Relaxed point defects in TiPtZn2 (Cmcm)

Each is one defect in a periodic cell, named by the atoms that it adds and removes. Nearby atoms may have rearranged, and its site needn't be the most stable one. Unless it was free, the lattice is the bulk crystal's, which may come from another functional.

One Zn vacancy (Pt12Ti12Zn23), relaxed in r2SCAN:
47
Lattice="-8.2652 5.0427 0 -16.5304 0 0 -5.5101 0 8.5233" pbc="T T T"
Pt -13.801 1.523 1.058
Pt -8.274 1.497 1.069
Pt -19.29 1.648 1.074
Ti -16.509 2.045 1.058
Ti -11.036 1.993 1.086
Ti -5.584 2.053 1.063
Zn -20.662 4.331 1.069
Zn -18.042 4.335 1.071
Zn -15.037 4.367 1.073
Zn -12.439 4.39 1.06
Zn -9.622 4.385 1.063
Zn -15.193 0.534 3.042
Ti -8.246 3.042 3.115
Zn -12.39 0.644 3.2
Zn -17.816 0.68 3.165
Zn -9.727 0.711 3.212
Zn -6.793 0.717 3.233
Zn -4.197 0.718 3.196
Ti -13.794 3.005 3.179
Ti -19.265 3.054 3.234
Pt -22.031 3.378 3.227
Pt -16.524 3.523 3.183
Pt -11.045 3.467 3.188
Pt -19.289 1.553 5.328
Pt -13.792 1.614 5.335
Pt -8.251 1.625 5.327
Ti -16.531 1.991 5.269
Ti -11.035 1.991 5.305
Zn -26.093 4.329 5.292
Zn -15.095 4.335 5.349
Zn -12.48 4.341 5.338
Zn -23.463 4.362 5.297
Zn -20.597 4.372 5.35
Ti -22.016 1.995 5.418
Zn -17.942 4.371 5.354
Zn -17.865 0.66 7.448
Zn -15.26 0.733 7.443
Ti -24.771 3.066 7.449
Pt -11.021 3.422 7.443
Zn -12.3 0.723 7.453
Zn -9.673 0.713 7.469
Zn -6.836 0.658 7.48
Ti -19.306 2.995 7.463
Ti -13.758 3.041 7.539
Pt -16.549 3.398 7.462
Pt -22.036 3.551 7.483
Zn -20.722 0.538 7.604
